Relaxed structures from a DFT study of interstitial H at the prismatic stacking fault on (11-20) in ZnO (P63mc)

They can include metastable forms and reference structures, such as a clean host or a free molecule. Learned potentials proposed many of the starting structures, and made any amorphous part.

A guest at one site (HO120Zn120, charge +1), relaxed in r2SCAN:
241
Lattice="10.4233 0 0 0 11.2085 0 -2.6058 0 24.4823" pbc="T T T"
Zn -0.003 0.92 0.672
O 3.235 0.924 0.676
Zn 5.214 0.924 0.667
O 8.446 0.929 0.687
O 0.634 4.658 0.707
Zn 2.608 4.655 0.655
O 5.837 4.665 0.68
Zn 7.815 4.669 0.671
Zn 0.001 6.528 0.685
O 3.234 6.519 0.702
Zn 5.215 6.534 0.674
O 8.448 6.532 0.693
O 0.63 10.263 0.694
Zn 2.606 10.266 0.667
O 5.843 10.27 0.684
Zn 7.821 10.269 0.676
Zn 2.587 1.846 2.268
O 0.616 1.859 2.308
O 5.823 1.862 2.301
Zn 7.8 1.861 2.286
Zn -0.026 3.716 2.295
O 3.229 3.718 2.326
Zn 5.217 3.724 2.275
O 8.43 3.732 2.306
O 0.627 7.453 2.322
Zn 2.601 7.479 2.289
O 5.83 7.47 2.302
Zn 7.809 7.472 2.292
Zn -0.009 9.325 2.297
O 3.234 9.328 2.295
Zn 5.214 9.341 2.29
O 8.439 9.336 2.307
Zn 2.517 4.775 3.743
Zn -0.052 0.908 3.891
O 3.226 0.911 3.885
Zn 5.21 0.925 3.913
O 8.408 0.93 3.916
O 0.613 4.654 3.949
O 5.822 4.686 3.892
Zn 7.818 4.682 3.904
Zn -0.031 6.549 3.935
O 8.425 6.546 3.93
Zn 5.212 6.561 3.918
Zn 2.589 10.244 3.896
O 0.614 10.267 3.922
O 5.82 10.266 3.922
Zn 7.797 10.263 3.917
O 3.223 6.537 3.954
Zn 2.471 1.677 5.469
O 0.552 1.852 5.534
O 5.825 1.859 5.539
Zn 7.813 1.854 5.542
O 8.398 3.745 5.544
Zn 5.378 3.756 5.509
O 5.814 7.473 5.546
Zn 7.792 7.489 5.544
Zn -0.02 9.348 5.547
Zn 5.194 9.344 5.543
O 3.214 9.369 5.545
O 8.428 9.351 5.546
Zn -0.048 3.726 5.562
O 0.607 7.472 5.55
Zn 2.579 7.513 5.554
O 3.299 3.591 5.824
H 3.552 3.123 6.644
O 3.212 0.976 7.148
Zn -0.045 0.914 7.183
Zn 5.203 0.915 7.161
O 8.413 0.943 7.169
O 0.554 4.683 7.17
O 5.827 4.675 7.165
Zn 7.812 4.696 7.18
Zn 5.207 6.545 7.172
Zn -0.056 6.572 7.172
O 3.226 6.611 7.175
O 8.406 6.566 7.167
O 0.618 10.273 7.162
Zn 2.593 10.294 7.175
O 5.82 10.267 7.161
Zn 7.796 10.28 7.166
Zn 2.466 4.86 7.31
O 0.616 1.865 8.772
Zn 2.583 1.877 8.816
O 5.82 1.87 8.767
Zn 7.797 1.878 8.803
Zn -0.031 3.723 8.822
Zn 5.216 3.743 8.809
O 8.427 3.747 8.782
O 3.225 3.757 8.751
O 0.631 7.473 8.778
Zn 2.604 7.532 8.835
O 5.834 7.474 8.785
Zn 7.808 7.495 8.815
Zn -0.004 9.343 8.803
Zn 5.217 9.344 8.807
O 3.24 9.384 8.786
O 8.446 9.358 8.778
Zn 0.014 0.976 10.392
O 3.264 1.016 10.39
Zn 5.235 0.981 10.39
O 8.471 1.005 10.385
O 0.667 4.614 10.38
Zn 2.636 4.627 10.4
O 5.864 4.62 10.389
Zn 7.834 4.642 10.396
Zn 0.025 6.579 10.389
O 3.263 6.593 10.382
Zn 5.234 6.584 10.396
O 8.479 6.599 10.385
O 0.659 10.227 10.383
O 5.873 10.232 10.386
Zn 7.842 10.249 10.389
Zn 2.626 10.262 10.399
O 0.667 1.003 12.247
O 5.878 1.006 12.248
O 8.486 4.614 12.249
O 0.669 6.601 12.246
O 8.486 10.223 12.248
Zn 2.636 0.979 12.273
Zn 7.847 0.974 12.267
Zn 0.033 4.643 12.264
O 3.276 4.612 12.251
Zn 5.247 4.646 12.273
Zn 2.638 6.572 12.266
O 5.882 6.603 12.25
Zn 7.853 6.576 12.267
O 3.276 10.229 12.251
Zn 0.032 10.25 12.266
Zn 5.247 10.254 12.267
Zn 0.023 7.486 13.848
Zn 2.628 9.336 13.847
Zn 7.84 9.336 13.848
Zn 0.02 1.883 13.85
O 3.258 1.867 13.862
Zn 5.234 1.884 13.852
O 8.469 1.864 13.859
O 0.651 3.749 13.855
Zn 2.626 3.731 13.854
O 5.865 3.75 13.86
Zn 7.84 3.731 13.852
O 3.258 7.469 13.854
Zn 5.234 7.489 13.851
O 8.47 7.469 13.857
O 0.653 9.353 13.853
O 5.864 9.355 13.854
O 0.647 0.942 15.466
Zn 2.622 0.924 15.479
O 5.859 0.943 15.468
Zn 7.834 0.925 15.478
Zn 0.016 4.684 15.477
O 3.253 4.669 15.469
Zn 5.229 4.685 15.48
O 8.465 4.667 15.471
O 0.647 6.548 15.466
Zn 2.622 6.532 15.476
O 5.859 6.549 15.468
Zn 7.834 6.531 15.478
Zn 0.016 10.286 15.476
O 3.253 10.269 15.468
Zn 5.228 10.288 15.478
O 8.464 10.269 15.469
Zn 0.02 1.871 17.085
O 3.255 1.867 17.085
Zn 5.232 1.872 17.087
O 8.466 1.867 17.086
O 0.649 3.738 17.083
Zn 2.626 3.734 17.085
O 5.861 3.739 17.085
Zn 7.838 3.734 17.088
Zn 0.021 7.475 17.087
O 3.255 7.471 17.085
Zn 5.233 7.477 17.088
O 8.466 7.47 17.087
O 0.648 9.342 17.082
Zn 2.626 9.337 17.085
O 5.861 9.343 17.084
Zn 7.838 9.337 17.086
O 0.649 0.931 18.699
Zn 2.627 0.931 18.698
O 5.861 0.933 18.701
Zn 7.838 0.931 18.701
O -1.957 4.668 18.706
Zn 0.021 4.669 18.7
O 3.255 4.669 18.701
Zn 5.233 4.67 18.702
O 0.649 6.536 18.703
Zn 2.627 6.536 18.699
O 5.861 6.537 18.703
Zn 7.839 6.536 18.703
O -1.957 10.272 18.705
Zn 0.021 10.272 18.7
O 3.255 10.273 18.702
Zn 5.233 10.274 18.701
O -1.959 1.865 20.322
Zn 0.019 1.863 20.31
O 3.254 1.866 20.318
Zn 5.231 1.865 20.313
O 0.647 3.73 20.318
Zn 2.625 3.732 20.31
O 5.86 3.732 20.32
Zn 7.837 3.732 20.317
O -1.958 7.468 20.325
Zn 0.02 7.467 20.316
O 3.254 7.469 20.32
Zn 5.231 7.47 20.316
O 0.648 9.333 20.317
Zn 2.625 9.336 20.311
O 5.86 9.336 20.319
Zn 7.837 9.335 20.315
O 0.644 0.922 21.93
Zn 2.622 0.926 21.923
O 5.855 0.928 21.935
Zn 7.832 0.926 21.927
O -1.962 4.665 21.945
Zn 0.014 4.664 21.924
O 3.251 4.667 21.933
Zn 5.228 4.667 21.927
O 0.643 6.529 21.941
Zn 2.622 6.534 21.926
O 5.856 6.533 21.939
Zn 7.833 6.533 21.933
O -1.962 10.268 21.941
Zn 0.015 10.264 21.926
O 3.25 10.269 21.935
Zn 5.228 10.269 21.929
Zn 0.005 1.855 23.529
O 3.244 1.862 23.549
Zn 5.222 1.863 23.54
Zn 2.619 3.727 23.531
Zn 7.826 3.729 23.549
Zn 0.01 7.461 23.548
Zn 5.222 7.467 23.545
Zn 2.617 9.333 23.539
Zn 7.827 9.33 23.545
O -1.97 1.862 23.556
O 0.639 3.722 23.551
O 5.85 3.731 23.555
O -1.967 7.462 23.565
O 3.243 7.466 23.554
O 0.638 9.326 23.552
O 5.85 9.333 23.555

A guest at one site (HO120Zn120, charge +1), relaxed in r2SCAN:
241
Lattice="10.4233 0 0 0 11.2085 0 -2.6058 0 24.4823" pbc="T T T"
Zn 0.004 0.933 0.675
O 3.243 0.924 0.67
Zn 5.221 0.929 0.67
O 8.451 0.932 0.69
O 0.635 4.669 0.694
Zn 2.611 4.669 0.677
O 5.847 4.668 0.689
Zn 7.825 4.67 0.679
Zn 0.007 6.536 0.682
O 3.243 6.532 0.69
Zn 5.221 6.535 0.678
O 8.453 6.536 0.692
O 0.634 10.275 0.693
Zn 2.611 10.267 0.67
O 5.848 10.272 0.688
Zn 7.825 10.273 0.678
Zn 2.601 1.873 2.247
O 0.626 1.869 2.308
O 5.831 1.868 2.301
Zn 7.807 1.875 2.284
Zn -0.002 3.74 2.301
O 3.228 3.736 2.315
Zn 5.207 3.735 2.289
O 8.445 3.737 2.311
O 0.628 7.471 2.313
Zn 2.603 7.467 2.288
O 5.841 7.47 2.306
Zn 7.819 7.471 2.296
Zn -0.004 9.335 2.292
O 3.234 9.332 2.3
Zn 5.212 9.334 2.287
O 8.444 9.34 2.309
Zn -0.047 0.921 3.885
O 3.229 0.921 3.88
Zn 5.213 0.93 3.905
O 8.412 0.933 3.917
O 0.624 4.673 3.933
Zn 2.601 4.687 3.913
O 5.825 4.667 3.92
Zn 7.804 4.678 3.909
Zn -0.008 6.543 3.922
O 3.23 6.548 3.928
Zn 5.21 6.537 3.909
O 8.439 6.542 3.929
O 0.615 10.277 3.926
Zn 2.586 10.267 3.885
O 5.823 10.269 3.923
Zn 7.8 10.269 3.909
Zn 2.476 1.915 5.33
O 0.558 1.868 5.532
O 5.825 1.863 5.538
Zn 7.813 1.882 5.523
Zn 5.205 3.738 5.524
Zn -0.042 3.762 5.538
O 8.413 3.751 5.546
Zn 2.595 7.475 5.526
O 5.822 7.46 5.545
Zn 7.802 7.471 5.537
Zn -0.03 9.344 5.526
Zn 5.212 9.322 5.522
O 8.426 9.345 5.543
O 3.224 9.377 5.544
O 3.211 3.726 5.558
O 0.62 7.487 5.551
Zn -0.048 0.948 7.161
Zn 5.368 0.883 7.158
O 8.401 0.943 7.163
O 3.293 1.245 7.167
H 3.539 2.19 7.192
O 0.603 4.672 7.161
Zn 2.57 4.712 7.154
O 5.805 4.653 7.161
Zn 7.783 4.69 7.157
Zn -0.022 6.544 7.159
Zn 5.196 6.525 7.159
O 3.215 6.567 7.163
O 8.428 6.55 7.162
Zn 2.521 10.11 7.163
O 5.823 10.229 7.164
O 0.611 10.297 7.165
Zn 7.816 10.267 7.161
O 0.562 1.866 8.797
O 5.834 1.858 8.783
Zn 7.82 1.889 8.809
O 3.222 3.733 8.761
Zn 5.216 3.734 8.807
Zn -0.034 3.764 8.794
O 8.423 3.757 8.774
O 0.631 7.479 8.773
Zn 2.604 7.479 8.807
O 5.835 7.453 8.777
Zn 7.813 7.473 8.797
Zn -0.022 9.335 8.81
Zn 5.222 9.315 8.813
O 8.436 9.349 8.782
O 3.237 9.379 8.78
Zn 2.468 1.939 9.041
Zn -0.031 0.954 10.416
O 3.274 0.97 10.432
Zn 5.249 0.965 10.397
O 8.438 0.987 10.395
O 0.667 4.618 10.374
O 5.86 4.611 10.391
Zn 7.831 4.641 10.393
Zn 2.635 4.669 10.378
Zn 0.02 6.583 10.385
O 3.269 6.616 10.389
Zn 5.243 6.577 10.397
O 8.476 6.6 10.386
O 0.651 10.219 10.386
Zn 2.615 10.221 10.418
O 5.857 10.208 10.393
Zn 7.826 10.227 10.398
O 3.268 4.611 12.24
O 8.486 4.608 12.246
O 0.665 6.601 12.243
Zn 2.627 0.932 12.314
O 0.66 0.985 12.255
O 5.865 0.982 12.26
Zn 7.833 0.953 12.285
Zn 0.032 4.641 12.259
Zn 5.238 4.639 12.274
Zn 2.634 6.571 12.275
O 5.88 6.596 12.253
Zn 7.851 6.569 12.269
Zn 0.024 10.231 12.276
O 3.264 10.19 12.263
Zn 5.235 10.233 12.278
O 8.479 10.206 12.252
O 0.648 3.744 13.849
Zn 2.623 3.726 13.846
Zn 7.837 3.725 13.849
Zn 0.014 1.879 13.857
O 3.253 1.859 13.872
Zn 5.228 1.877 13.862
O 8.463 1.856 13.861
O 5.861 3.741 13.858
Zn 0.017 7.474 13.854
O 3.258 7.453 13.865
Zn 5.233 7.475 13.859
O 8.467 7.458 13.861
O 0.647 9.341 13.863
Zn 2.62 9.313 13.874
O 5.86 9.343 13.865
Zn 7.835 9.323 13.859
O 0.642 0.937 15.469
Zn 2.617 0.92 15.495
O 5.855 0.937 15.474
Zn 7.83 0.92 15.486
Zn 0.014 4.675 15.477
O 3.25 4.655 15.466
Zn 5.226 4.675 15.483
O 8.462 4.657 15.468
O 0.645 6.539 15.469
Zn 2.62 6.518 15.488
O 5.857 6.539 15.473
Zn 7.832 6.521 15.484
Zn 0.011 10.282 15.485
O 3.25 10.265 15.476
Zn 5.225 10.282 15.487
O 8.46 10.264 15.471
Zn 0.018 1.868 17.091
O 3.254 1.863 17.093
Zn 5.231 1.868 17.095
O 8.464 1.863 17.088
O 0.647 3.734 17.083
Zn 2.625 3.729 17.091
O 5.859 3.734 17.087
Zn 7.837 3.73 17.091
Zn 0.019 7.47 17.091
O 3.253 7.465 17.088
Zn 5.231 7.471 17.094
O 8.465 7.466 17.087
O 0.647 9.337 17.086
Zn 2.624 9.331 17.097
O 5.859 9.337 17.089
Zn 7.836 9.332 17.094
O 0.649 0.929 18.701
Zn 2.626 0.928 18.709
O 5.861 0.929 18.706
Zn 7.838 0.928 18.707
O -1.957 4.666 18.704
Zn 0.021 4.667 18.703
O 3.255 4.666 18.703
Zn 5.233 4.668 18.707
O 0.649 6.534 18.703
Zn 2.626 6.533 18.708
O 5.861 6.534 18.706
Zn 7.838 6.533 18.707
O -1.957 10.27 18.705
Zn 0.02 10.271 18.705
O 3.255 10.27 18.706
Zn 5.233 10.271 18.708
O -1.957 1.866 20.322
Zn 0.02 1.865 20.314
O 3.255 1.867 20.321
Zn 5.233 1.866 20.32
O 0.649 3.732 20.32
Zn 2.626 3.733 20.318
O 5.861 3.732 20.322
Zn 7.838 3.733 20.32
O -1.957 7.469 20.323
Zn 0.02 7.467 20.318
O 3.255 7.469 20.322
Zn 5.233 7.469 20.321
O 0.649 9.334 20.32
Zn 2.626 9.335 20.32
O 5.861 9.335 20.323
Zn 7.838 9.336 20.321
O 0.647 0.927 21.93
Zn 2.625 0.93 21.931
O 5.858 0.929 21.938
Zn 7.835 0.93 21.932
O -1.959 4.668 21.94
Zn 0.018 4.666 21.931
O 3.252 4.668 21.937
Zn 5.23 4.668 21.933
O 0.647 6.532 21.938
Zn 2.624 6.534 21.933
O 5.859 6.534 21.94
Zn 7.836 6.535 21.935
O -1.959 10.272 21.94
Zn 0.018 10.269 21.93
O 3.253 10.272 21.938
Zn 5.23 10.271 21.934
Zn 0.011 1.866 23.531
Zn 5.226 1.867 23.544
Zn 2.62 3.734 23.545
Zn 7.83 3.735 23.549
Zn 0.014 7.466 23.545
Zn 5.226 7.47 23.548
Zn 2.62 9.336 23.545
Zn 7.831 9.337 23.548
O -1.965 1.868 23.555
O 3.248 1.868 23.552
O 0.641 3.732 23.557
O 5.853 3.733 23.557
O -1.964 7.47 23.559
O 3.249 7.47 23.555
O 0.643 9.332 23.551
O 5.854 9.337 23.557

A guest at one site (HO120Zn120, charge +1), relaxed in r2SCAN:
241
Lattice="10.4233 0 0 0 11.2085 0 -2.6058 0 24.4823" pbc="T T T"
Zn 0.02 0.926 0.681
O 3.257 0.919 0.674
Zn 5.235 0.923 0.671
O 8.467 0.925 0.689
O 0.649 4.662 0.693
Zn 2.626 4.661 0.678
O 5.86 4.663 0.688
Zn 7.838 4.663 0.682
Zn 0.02 6.53 0.683
O 3.255 6.526 0.687
Zn 5.233 6.529 0.68
O 8.467 6.529 0.691
O 0.649 10.267 0.692
Zn 2.625 10.262 0.671
O 5.862 10.266 0.687
Zn 7.84 10.266 0.68
O 0.643 1.86 2.313
Zn 2.619 1.857 2.266
O 5.856 1.86 2.295
Zn 7.833 1.862 2.291
Zn 0.013 3.728 2.297
O 3.247 3.722 2.308
Zn 5.226 3.726 2.291
O 8.46 3.728 2.31
O 0.643 7.464 2.312
Zn 2.62 7.461 2.29
O 5.856 7.462 2.307
Zn 7.834 7.465 2.296
Zn 0.015 9.33 2.297
O 3.251 9.326 2.295
Zn 5.229 9.328 2.289
O 8.462 9.333 2.308
Zn 0.003 0.919 3.911
O 3.246 0.917 3.898
Zn 5.227 0.919 3.891
O 8.454 0.925 3.921
O 0.635 4.659 3.93
Zn 2.611 4.667 3.902
O 5.842 4.656 3.921
Zn 7.82 4.667 3.909
Zn 0.004 6.529 3.915
O 3.244 6.524 3.917
Zn 5.222 6.525 3.908
O 8.452 6.532 3.926
O 0.639 10.266 3.929
Zn 2.614 10.257 3.893
O 5.846 10.262 3.922
Zn 7.824 10.266 3.91
Zn 2.567 1.914 5.414
O 5.855 1.866 5.513
Zn 7.84 1.872 5.52
Zn -0.016 3.737 5.533
Zn 5.21 3.729 5.527
O 8.436 3.743 5.549
Zn 2.604 7.441 5.521
O 5.837 7.446 5.544
O 0.628 7.464 5.547
Zn 7.814 7.465 5.532
Zn -0.008 9.327 5.525
O 3.241 9.31 5.515
Zn 5.223 9.311 5.519
O 8.445 9.334 5.54
O 0.618 1.859 5.559
O 3.226 3.737 5.555
O 3.31 0.824 6.98
Zn 5.363 0.892 7.11
Zn 2.575 4.684 7.146
Zn 7.778 4.689 7.14
Zn 2.555 10.143 7.119
Zn -0.011 0.926 7.167
O 8.432 0.941 7.168
O 0.606 4.658 7.164
O 5.804 4.65 7.163
Zn -0.017 6.533 7.151
O 3.216 6.544 7.173
Zn 5.195 6.524 7.156
O 8.433 6.542 7.163
O 5.854 10.228 7.152
O 0.607 10.267 7.169
Zn 7.837 10.262 7.154
H 3.067 1.254 7.807
O 5.796 1.848 8.759
O 0.554 1.883 8.827
Zn 7.79 1.878 8.787
Zn 5.209 3.728 8.794
Zn -0.092 3.789 8.777
O 3.216 3.803 8.815
O 8.384 3.753 8.777
O 0.628 7.453 8.779
Zn 2.602 7.495 8.787
O 5.832 7.458 8.773
Zn 7.809 7.47 8.788
Zn -0.019 9.315 8.797
Zn 5.209 9.323 8.784
O 8.435 9.341 8.787
O 3.227 9.372 8.775
Zn 2.298 2.277 9.47
Zn -0.09 0.912 10.408
O 3.241 1 10.431
Zn 5.232 0.965 10.384
O 8.393 0.983 10.386
O 0.676 4.583 10.375
O 5.83 4.62 10.389
Zn 7.798 4.642 10.396
Zn 2.636 4.813 10.4
Zn 0.004 6.58 10.389
Zn 5.246 6.604 10.402
O 8.465 6.592 10.383
O 3.269 6.703 10.423
O 0.629 10.207 10.386
Zn 2.595 10.222 10.39
O 5.829 10.212 10.383
Zn 7.799 10.215 10.39
O 0.642 0.985 12.242
O 8.476 4.604 12.242
O 0.653 6.595 12.242
O 3.244 10.189 12.245
O 8.46 10.206 12.245
Zn 2.606 0.9 12.345
Zn 7.804 0.949 12.283
O 5.836 0.985 12.251
Zn 0.021 4.633 12.257
O 3.257 4.655 12.26
Zn 5.228 4.654 12.277
Zn 2.622 6.62 12.308
O 5.879 6.606 12.258
Zn 7.849 6.569 12.27
Zn 0.006 10.221 12.275
Zn 5.22 10.229 12.269
Zn -0.001 1.876 13.85
O 0.637 3.74 13.847
Zn 2.612 3.736 13.847
Zn 7.826 3.724 13.848
O 3.24 1.867 13.872
Zn 5.216 1.882 13.859
O 8.448 1.853 13.853
O 5.85 3.745 13.855
Zn 0.007 7.472 13.858
O 3.257 7.477 13.893
Zn 5.233 7.482 13.866
O 8.459 7.461 13.861
O 0.637 9.341 13.86
Zn 2.611 9.331 13.878
Zn 7.823 9.326 13.858
O 5.848 9.352 13.86
O 0.633 0.939 15.463
Zn 2.607 0.932 15.503
O 5.847 0.943 15.469
Zn 7.822 0.922 15.486
Zn 0.008 4.673 15.478
O 3.244 4.659 15.469
Zn 5.22 4.677 15.486
O 8.456 4.656 15.464
O 0.64 6.538 15.468
Zn 2.615 6.521 15.502
O 5.853 6.54 15.476
Zn 7.828 6.52 15.487
Zn 0.003 10.283 15.486
O 3.242 10.278 15.476
Zn 5.219 10.288 15.488
O 8.452 10.265 15.468
Zn 0.013 1.869 17.092
O 3.251 1.868 17.096
Zn 5.229 1.87 17.098
O 8.46 1.862 17.086
O 0.644 3.734 17.082
Zn 2.621 3.733 17.096
O 5.856 3.736 17.086
Zn 7.834 3.73 17.092
Zn 0.016 7.471 17.093
O 3.251 7.471 17.095
Zn 5.229 7.473 17.099
O 8.463 7.466 17.086
O 0.644 9.338 17.082
Zn 2.622 9.336 17.098
O 5.855 9.34 17.085
Zn 7.833 9.332 17.094
O 0.648 0.929 18.699
Zn 2.626 0.929 18.714
O 5.861 0.93 18.704
Zn 7.838 0.928 18.709
O -1.956 4.665 18.702
Zn 0.021 4.667 18.706
O 3.256 4.668 18.705
Zn 5.233 4.668 18.71
O 0.649 6.533 18.702
Zn 2.627 6.534 18.715
O 5.862 6.534 18.706
Zn 7.839 6.532 18.71
O -1.957 10.269 18.703
Zn 0.02 10.27 18.707
O 3.255 10.272 18.706
Zn 5.233 10.272 18.71
O -1.954 1.864 20.321
Zn 0.023 1.863 20.317
O 3.259 1.866 20.322
Zn 5.237 1.864 20.323
O 0.652 3.729 20.318
Zn 2.63 3.731 20.322
O 5.865 3.73 20.321
Zn 7.842 3.731 20.321
O -1.953 7.468 20.322
Zn 0.024 7.466 20.321
O 3.259 7.469 20.325
Zn 5.237 7.468 20.325
O 0.653 9.333 20.317
Zn 2.63 9.335 20.323
O 5.865 9.334 20.321
Zn 7.842 9.334 20.322
O 0.654 0.925 21.93
Zn 2.631 0.927 21.933
O 5.866 0.926 21.937
Zn 7.843 0.928 21.935
O -1.952 4.665 21.939
Zn 0.025 4.663 21.933
O 3.26 4.666 21.938
Zn 5.237 4.664 21.936
O 0.654 6.529 21.935
Zn 2.631 6.531 21.937
O 5.866 6.53 21.939
Zn 7.843 6.532 21.937
O -1.952 10.269 21.939
Zn 0.025 10.267 21.931
O 3.26 10.27 21.938
Zn 5.238 10.268 21.936
Zn 0.023 1.861 23.538
Zn 5.237 1.862 23.548
Zn 2.63 3.729 23.547
Zn 7.841 3.73 23.55
Zn 0.024 7.462 23.547
O 0.653 9.328 23.548
Zn 2.631 9.331 23.547
Zn 7.842 9.332 23.55
O -1.954 1.862 23.557
O 3.26 1.863 23.551
O 0.652 3.726 23.553
O 5.864 3.728 23.556
O -1.953 7.466 23.558
O 3.259 7.466 23.556
Zn 5.236 7.465 23.551
O 5.865 9.331 23.555

A guest at one site (HO120Zn120, charge +1), relaxed in r2SCAN:
241
Lattice="10.4233 0 0 0 11.2085 0 -2.6058 0 24.4823" pbc="T T T"
Zn 0.016 0.92 0.67
O 3.252 0.914 0.673
Zn 5.23 0.921 0.667
O 8.462 0.922 0.679
O 0.646 4.658 0.695
Zn 2.623 4.654 0.682
O 5.858 4.66 0.687
Zn 7.836 4.661 0.679
Zn 0.019 6.526 0.682
O 3.252 6.52 0.688
Zn 5.23 6.527 0.676
O 8.465 6.527 0.688
O 0.645 10.262 0.69
Zn 2.623 10.256 0.672
O 5.858 10.263 0.683
Zn 7.835 10.263 0.677
Zn 2.613 1.843 2.275
O 0.637 1.852 2.301
O 5.85 1.852 2.296
Zn 7.827 1.855 2.284
Zn 0.011 3.719 2.297
O 3.245 3.709 2.308
Zn 5.224 3.718 2.286
O 8.457 3.722 2.304
Zn 2.619 7.444 2.3
O 0.642 7.452 2.315
O 5.853 7.456 2.306
Zn 7.831 7.458 2.296
Zn 0.011 9.319 2.29
O 3.246 9.311 2.292
Zn 5.224 9.321 2.284
O 8.458 9.325 2.302
Zn -0.003 0.906 3.893
O 3.231 0.897 3.9
Zn 5.21 0.909 3.891
O 8.444 0.92 3.914
O 0.636 4.644 3.936
Zn 2.611 4.633 3.912
O 5.843 4.649 3.917
Zn 7.821 4.658 3.905
Zn 0.005 6.513 3.915
O 3.242 6.494 3.926
Zn 5.221 6.517 3.906
O 8.452 6.523 3.925
O 0.628 10.249 3.927
Zn 2.604 10.237 3.892
O 5.843 10.255 3.913
Zn 7.821 10.259 3.906
O 0.612 1.843 5.533
Zn 2.583 1.836 5.482
O 5.814 1.849 5.524
Zn 7.788 1.865 5.5
Zn -0.01 3.712 5.535
Zn 5.212 3.717 5.517
O 8.441 3.725 5.54
Zn 2.603 7.403 5.535
O 5.837 7.447 5.539
Zn 7.816 7.457 5.53
Zn -0.012 9.299 5.522
O 3.236 9.266 5.503
Zn 5.216 9.314 5.511
O 8.437 9.327 5.54
O 3.229 3.696 5.569
O 0.629 7.435 5.556
Zn -0.103 0.879 7.076
O 3.222 0.852 7.08
Zn 5.21 0.912 7.133
O 8.373 0.927 7.137
Zn 2.576 4.639 7.126
O 5.84 4.67 7.129
Zn 7.827 4.685 7.133
Zn 5.204 6.535 7.15
Zn 2.581 10.171 7.078
O 5.807 10.25 7.146
Zn 7.78 10.255 7.14
O 0.63 4.629 7.184
Zn -0.006 6.511 7.168
O 3.22 6.482 7.199
O 8.445 6.545 7.166
O 0.611 10.254 7.15
Zn 2.341 1.338 8.669
O 0.513 1.815 8.744
O 5.814 1.874 8.747
Zn 7.802 1.872 8.764
Zn -0.025 3.721 8.805
O 8.421 3.749 8.777
Zn 5.391 3.781 8.783
O 0.626 7.469 8.775
Zn 2.596 7.491 8.784
O 5.829 7.47 8.769
Zn 7.809 7.485 8.783
Zn -0.021 9.335 8.786
Zn 5.2 9.335 8.78
O 3.214 9.372 8.773
O 8.43 9.358 8.775
O 3.324 3.766 8.948
H 3.346 2.919 9.445
O 3.238 1.129 10.329
Zn -0.071 0.972 10.404
Zn 5.228 0.984 10.361
O 8.406 1.005 10.377
O 0.626 4.628 10.38
O 5.887 4.655 10.405
Zn 7.863 4.66 10.396
Zn -0.002 6.614 10.393
Zn 5.239 6.616 10.398
O 8.462 6.627 10.389
O 3.26 6.683 10.413
O 0.649 10.239 10.369
Zn 2.61 10.176 10.417
O 5.827 10.234 10.373
Zn 7.802 10.241 10.378
Zn 2.553 4.801 10.468
O 0.634 1.023 12.229
Zn 2.598 1.02 12.228
O 5.837 1.026 12.227
O 0.665 6.63 12.243
O 8.458 10.234 12.235
O 3.253 10.279 12.229
Zn 7.806 0.983 12.266
O 8.476 4.644 12.259
Zn 0.015 4.678 12.281
O 3.268 4.684 12.283
Zn 5.238 4.683 12.279
O 5.865 6.641 12.257
Zn 7.833 6.602 12.27
Zn 2.636 6.652 12.308
Zn 0.003 10.264 12.259
Zn 5.233 10.274 12.265
Zn -0.001 1.905 13.844
O 3.231 1.891 13.827
Zn 5.208 1.908 13.843
O 8.447 1.878 13.843
O 0.639 9.38 13.842
Zn 7.824 3.748 13.855
O 0.639 3.767 13.855
Zn 2.614 3.762 13.862
O 5.849 3.77 13.857
Zn 0.009 7.511 13.853
O 3.254 7.533 13.885
Zn 5.23 7.519 13.868
O 8.459 7.492 13.858
Zn 2.612 9.392 13.854
O 5.849 9.388 13.852
Zn 7.826 9.356 13.85
Zn 7.819 0.947 15.476
O 0.633 0.966 15.453
Zn 2.608 0.963 15.467
O 5.844 0.972 15.454
Zn 0.007 4.703 15.484
O 3.244 4.695 15.474
Zn 5.22 4.705 15.485
O 8.455 4.683 15.467
Zn 7.828 6.547 15.482
O 0.639 6.568 15.461
Zn 2.614 6.559 15.491
O 5.853 6.569 15.47
Zn 0.004 10.311 15.477
O 3.243 10.31 15.466
Zn 5.218 10.316 15.485
O 8.453 10.291 15.463
Zn 0.013 1.89 17.085
O 3.247 1.89 17.075
Zn 5.225 1.892 17.087
O 8.459 1.883 17.078
O 0.642 3.756 17.081
Zn 2.619 3.756 17.094
O 5.855 3.758 17.083
Zn 7.832 3.75 17.092
Zn 0.016 7.495 17.091
O 3.25 7.497 17.091
Zn 5.228 7.496 17.097
O 8.462 7.488 17.085
O 0.643 9.362 17.072
Zn 2.621 9.363 17.085
O 5.855 9.364 17.077
Zn 7.833 9.355 17.087
O 0.647 0.947 18.69
Zn 2.625 0.949 18.696
O 5.858 0.948 18.692
Zn 7.836 0.945 18.7
O -1.958 4.682 18.703
Zn 0.019 4.684 18.707
O 3.254 4.686 18.704
Zn 5.232 4.686 18.709
Zn 7.838 6.55 18.706
O 0.648 6.551 18.696
Zn 2.625 6.553 18.708
O 5.861 6.552 18.7
O -1.958 10.287 18.699
Zn 0.02 10.288 18.701
O 3.254 10.291 18.699
Zn 5.231 10.29 18.706
O -1.956 1.875 20.315
Zn 0.022 1.874 20.313
O 3.256 1.877 20.313
Zn 5.234 1.876 20.316
O 0.65 3.741 20.315
Zn 2.628 3.743 20.318
O 5.863 3.742 20.316
Zn 7.84 3.742 20.319
O -1.955 7.48 20.321
Zn 0.023 7.479 20.321
O 3.257 7.482 20.322
Zn 5.235 7.48 20.323
O 0.651 9.345 20.309
Zn 2.628 9.349 20.313
O 5.863 9.347 20.313
Zn 7.84 9.347 20.316
O 0.651 0.931 21.925
Zn 2.629 0.935 21.924
O 5.863 0.934 21.928
Zn 7.84 0.934 21.927
O -1.955 4.671 21.939
Zn 0.023 4.669 21.935
O 3.257 4.673 21.936
Zn 5.235 4.671 21.934
O 0.651 6.536 21.932
Zn 2.629 6.539 21.932
O 5.864 6.538 21.934
Zn 7.841 6.538 21.934
O -1.955 10.276 21.936
Zn 0.023 10.273 21.929
O 3.257 10.277 21.933
Zn 5.235 10.275 21.932
Zn 0.021 1.86 23.539
O 3.255 1.864 23.547
Zn 5.233 1.864 23.542
Zn 2.627 3.731 23.543
Zn 7.839 3.731 23.548
Zn 0.022 7.462 23.55
Zn 5.234 7.467 23.549
O 0.65 9.329 23.543
Zn 2.628 9.334 23.54
O 5.862 9.334 23.548
Zn 7.839 9.333 23.544
O -1.957 1.863 23.551
O 0.649 3.727 23.552
O 5.862 3.73 23.551
O -1.956 7.466 23.558
O 3.256 7.468 23.555
